Relaxed point defects in CuLi3Te2 (Ibam)

Each is one defect in a periodic cell, named by the atoms that it adds and removes. Nearby atoms may have rearranged, and its site needn't be the most stable one. Unless it was free, the lattice is the bulk crystal's, which may come from another functional.

One interstitial H atom (Cu10HLi30Te20, charge +1), loosely relaxed in r2SCAN:
61
Lattice="-3.1943 6.3709 -9.5542 -3.1943 -6.3709 -9.5542 -9.5828 6.3709 3.1847" pbc="T T T"
Cu -6.765 -0.36 -16.991
Te -7.974 1.612 -15.907
Cu -6.395 -0.006 -14.413
Li -6.364 3.195 -14.326
Li -9.62 3.221 -14.249
Te -4.872 1.533 -12.754
Te -11.272 1.503 -12.711
Te -14.356 4.799 -12.737
Te -8.018 4.829 -12.727
Li -9.562 -0.001 -11.166
Li -9.6 3.204 -11.177
Cu -9.588 6.383 -11.246
Li -6.418 -3.12 -11.125
Cu -6.392 0.019 -11.131
Li -12.759 3.131 -11.109
Li -6.385 3.151 -11.128
Li -12.761 6.402 -11.143
Te -4.847 -1.509 -9.556
Te -11.115 4.861 -9.568
Te -4.661 4.893 -9.558
Te -8.075 7.904 -9.584
Te -7.939 1.535 -9.536
Li -9.38 3.425 -8.146
Li -6.414 -3.142 -8.019
Li -9.518 -0.095 -7.99
Cu -6.383 0.013 -7.961
Li -3.176 0.013 -7.954
Li -12.843 3.236 -8.002
Li -6.335 3.155 -7.978
Li -3.143 3.162 -7.98
Li -12.79 6.386 -7.977
Li -6.425 6.423 -7.994
Li -12.743 9.555 -7.98
Li -3.21 -3.095 -7.925
Cu -9.564 6.38 -7.943
Li -9.558 9.494 -7.938
Te -11.216 1.567 -6.467
Te -7.889 -1.551 -6.359
Te -4.847 1.535 -6.374
Te -8 4.848 -6.382
Te -11.122 7.893 -6.384
H -12.231 0.687 -5.299
Li -9.498 -0.032 -4.79
Li -3.207 0.007 -4.789
Li -6.369 3.164 -4.788
Li -3.208 3.221 -4.812
Li -9.559 3.263 -4.782
Cu -9.579 6.372 -4.836
Li -6.4 6.395 -4.753
Li -9.554 9.473 -4.808
Cu -6.368 -0.002 -4.73
Te -7.944 1.549 -3.222
Te -1.605 1.585 -3.184
Te -11.088 4.865 -3.177
Te -4.705 4.867 -3.211
Li -6.364 3.14 -1.669
Li -3.21 0.023 -1.582
Li -9.58 3.2 -1.604
Cu -9.584 6.37 -1.427
Te -7.968 4.767 -0.026
Cu -9.726 6.201 1.217

One interstitial H atom (Cu10HLi30Te20, charge -1), loosely relaxed in r2SCAN:
61
Lattice="-3.1943 6.3709 -9.5542 -3.1943 -6.3709 -9.5542 -9.5828 6.3709 3.1847" pbc="T T T"
Te -7.927 1.518 -15.572
Li -6.326 3.216 -14.331
Li -12.931 6.326 -14.295
Li -9.612 3.153 -14.225
Li -12.786 3.148 -14.129
Cu -6.367 -0.075 -14.05
Te -8.073 4.87 -12.755
Te -4.736 1.583 -12.749
Te -11.235 1.464 -12.618
Te -14.384 4.812 -12.547
Cu -6.321 0.031 -11.328
Li -6.371 3.148 -11.214
Cu -9.622 6.365 -11.165
Li -9.473 -0.026 -11.117
Li -9.552 3.218 -11.076
Li -6.513 6.331 -11.078
Li -12.694 6.356 -11.111
Li -12.722 3.181 -11.04
Li -6.211 -3.423 -10.724
Cu -4.061 -5.41 -10.037
Te -4.667 4.76 -9.694
Te -4.895 -1.364 -9.471
Te -7.841 1.519 -9.544
Te -11.069 4.88 -9.459
Te -8.168 7.757 -9.406
H -5.039 -4.519 -9.139
Li -3.514 -3.652 -8.132
Li -5.895 6.658 -8.118
Li -9.535 -0.031 -7.979
Li -9.505 3.212 -7.953
Li -6.334 3.191 -7.993
Li -12.653 9.488 -7.981
Li -6.324 -3.235 -7.854
Li -3.19 -0.002 -7.891
Li -12.731 3.318 -7.859
Li -3.134 3.378 -7.881
Li -12.763 6.426 -7.88
Li -9.562 9.455 -7.866
Cu -6.388 0.019 -7.669
Cu -9.618 6.325 -7.608
Te -11.139 1.559 -6.454
Te -7.98 -1.606 -6.305
Te -4.77 1.618 -6.326
Te -7.91 4.798 -6.343
Te -11.141 7.954 -6.232
Cu -6.375 0.009 -4.979
Cu -9.525 6.311 -4.892
Li -3.155 -0.004 -4.759
Li -9.607 3.219 -4.832
Li -6.36 3.156 -4.721
Li -3.148 3.217 -4.67
Li -6.352 6.281 -4.642
Te -7.917 1.468 -3.253
Te -11.081 4.844 -3.191
Te -1.502 1.519 -3.111
Te -4.685 4.682 -3.029
Li -9.514 3.187 -1.701
Li -6.316 2.937 -1.594
Cu -9.588 6.27 -1.548
Te -7.877 4.678 -0.071
Cu -9.85 5.791 0.933

One interstitial H atom (Cu10HLi30Te20, atomic moments summing to 0.6 μB), loosely relaxed in r2SCAN:
61
Lattice="-3.1943 6.3709 -9.5542 -3.1943 -6.3709 -9.5542 -9.5828 6.3709 3.1847" pbc="T T T"
Cu -6.554 -0.152 -16.936
Te -8.068 1.598 -15.803
Li -6.359 3.195 -14.402
Li -13.161 6.434 -14.418
Cu -6.448 -0.029 -14.281
H -15.121 7.233 -14.313
Li -9.67 3.249 -14.231
Te -4.836 1.569 -12.785
Te -11.31 1.48 -12.71
Te -7.971 4.809 -12.737
Te -14.402 4.715 -12.588
Cu -9.625 6.413 -11.436
Cu -6.341 -0.043 -11.278
Li -9.575 -0.007 -11.171
Li -9.575 3.185 -11.191
Li -12.757 6.405 -11.166
Li -12.731 3.106 -11.05
Li -6.284 3.212 -11.129
Li -6.386 6.375 -11.09
Te -7.828 1.526 -9.655
Te -4.86 -1.555 -9.58
Te -11.051 4.944 -9.622
Te -8.124 7.869 -9.563
Te -4.577 4.96 -9.496
Li -9.389 3.362 -8.183
Li -9.437 -0.024 -8.062
Li -12.818 3.298 -8.083
Li -3.136 -3.555 -8.044
Li -6.454 -3.109 -7.965
Li -3.223 -0.058 -7.964
Cu -6.41 -0.04 -7.999
Li -6.29 3.147 -8.027
Li -12.788 6.397 -7.993
Li -6.376 6.436 -7.988
Li -12.75 9.628 -7.968
Li -3.191 3.187 -7.882
Li -9.571 9.518 -7.912
Cu -9.598 6.379 -7.77
Te -11.081 1.711 -6.811
Te -4.887 1.472 -6.367
Te -7.931 4.836 -6.431
Te -11.188 7.939 -6.352
Te -7.953 -1.493 -6.308
Li -9.59 3.268 -4.967
Cu -9.58 6.34 -4.996
Li -3.16 -0.026 -4.826
Li -6.413 3.12 -4.809
Li -3.27 3.127 -4.758
Li -9.596 9.517 -4.757
Li -6.441 6.349 -4.716
Cu -6.38 0.002 -4.59
Te -8.062 1.56 -3.303
Te -11.074 4.838 -3.253
Te -1.617 1.547 -3.172
Te -4.773 4.783 -3.191
Li -6.449 3.077 -1.649
Li -9.572 3.239 -1.642
Li -3.262 3.195 -1.535
Cu -9.623 6.331 -1.404
Te -7.972 4.781 -0.03
Cu -9.508 6.411 1.367
